Relaxed structures: LiMnPO4

One point defect at a time was put into LiMnPO4: O vacancy (3-fold site); P vacancy. The perfect cell has 28 atoms. Its lattice was held, and the atoms relaxed.

LiMnPO4 (Cmcm), spin-polarized, not the ground state, relaxed in r2SCAN:
{"group": "Cmcm", "cell": {"a": 5.578, "b": 8.359, "c": 6.241}, "sites": [["Li", "4c", 0, 0.3345, 0.25], ["Mn", "4a", 0, 0, 0], ["O", "8f", 0, 0.2512, 0.5476], ["O", "8g", 0.2221, 0.4682, 0.75], ["P", "4c", 0, 0.3537, 0.75]]}

LiMnPO4 (Cmcm), spin-polarized, not the ground state, relaxed in r2SCAN+rVV10:
{"group": "Cmcm", "cell": {"a": 5.559, "b": 8.332, "c": 6.216}, "sites": [["Li", "4c", 0, 0.3338, 0.25], ["Mn", "4a", 0, 0, 0], ["O", "8f", 0, 0.2515, 0.5468], ["O", "8g", 0.2226, 0.4692, 0.75], ["P", "4c", 0, 0.3542, 0.75]]}

A neutral P vacancy in LiMnPO4 (Cmcm), 28-atom cell, spin-polarized, not the ground state, relaxed in r2SCAN:
27
Lattice="-5.5783 0 0 2.7891 -4.1794 6.2407 2.7891 4.1794 6.2407" pbc="T T T"
O -1.497 -0.276 1.692
O -3.994 -0.245 1.791
Mn 0.153 -0.025 3.306
O 0.003 -2.171 3.409
P -0.002 -3.006 4.696
Li -2.629 -1.078 4.696
O 1.353 0.019 4.696
O -1.061 0.196 4.696
Li -1.443 2.204 4.696
O 0.003 -2.171 5.982
Mn 0.153 -0.025 6.086
O -2.713 2.542 6.14
Mn 2.7 -4.153 6.274
O 2.834 -2.121 6.438
O -0.026 2.062 6.693
O 1.584 -0.245 7.6
P 2.818 -1.247 7.702
O -1.497 -0.276 7.699
Li 2.788 1.443 7.702
Li -0.001 -2.737 7.93
P 0.029 2.933 7.931
O 2.763 -2.118 8.939
O 0.045 2.058 9.195
Mn -0.089 0.026 9.358
O 0.076 -1.637 9.492
O 1.499 0.264 10.937
O 4.111 0.313 10.937

A neutral P vacancy in LiMnPO4 (Cmcm), 28-atom cell, spin-polarized, not the ground state, relaxed in PBEsol:
27
Lattice="-5.5702 0 0 2.7851 -4.1698 6.2343 2.7851 4.1698 6.2343" pbc="T T T"
Mn -0.11 0.023 0.033
O -1.493 -0.276 1.671
O -3.995 -0.246 1.799
Mn 0.169 -0.025 3.306
O 0.002 -2.136 3.4
P -0.007 -2.981 4.691
Li -2.608 -1.1 4.691
O 1.366 0.014 4.691
O -1.038 0.193 4.691
Li -1.432 2.214 4.691
O 0.002 -2.136 5.982
Mn 0.169 -0.025 6.076
O -2.719 2.542 6.132
O 2.835 -2.131 6.43
O -0.04 2.036 6.67
O 1.575 -0.246 7.583
P 2.811 -1.257 7.701
O -1.493 -0.276 7.711
Li 2.788 1.446 7.693
Li 0.003 -2.724 7.924
P 0.026 2.913 7.915
O 2.745 -2.134 8.947
O 0.05 2.039 9.187
Mn -0.11 0.023 9.349
O 0.066 -1.628 9.484
O 1.487 0.273 10.925
O 4.113 0.327 10.925

A neutral P vacancy in LiMnPO4 (Cmcm), 28-atom cell, spin-polarized, not the ground state, relaxed in r2SCAN+rVV10:
27
Lattice="-5.5585 0 0 2.7793 -4.1661 6.2159 2.7793 4.1661 6.2159" pbc="T T T"
Mn -0.077 0.021 0.035
O -1.487 -0.266 1.691
O -3.985 -0.238 1.775
Mn 0.141 -0.024 3.288
O 0.003 -2.165 3.39
P 0.001 -3 4.677
Li -2.629 -1.074 4.677
O 1.34 0.023 4.677
O -1.074 0.191 4.677
Li -1.428 2.194 4.677
O 0.003 -2.165 5.964
Mn 0.141 -0.024 6.066
O -2.703 2.522 6.116
O 2.821 -2.114 6.412
O -0.019 2.062 6.653
O 1.574 -0.238 7.58
P 2.809 -1.239 7.675
O -1.487 -0.266 7.664
Li 2.779 1.437 7.673
Li 0 -2.729 7.897
P 0.03 2.927 7.895
O 2.761 -2.104 8.918
O 0.042 2.052 9.158
Mn -0.077 0.021 9.319
O 0.076 -1.644 9.454
O 1.493 0.255 10.893
O 4.103 0.307 10.893
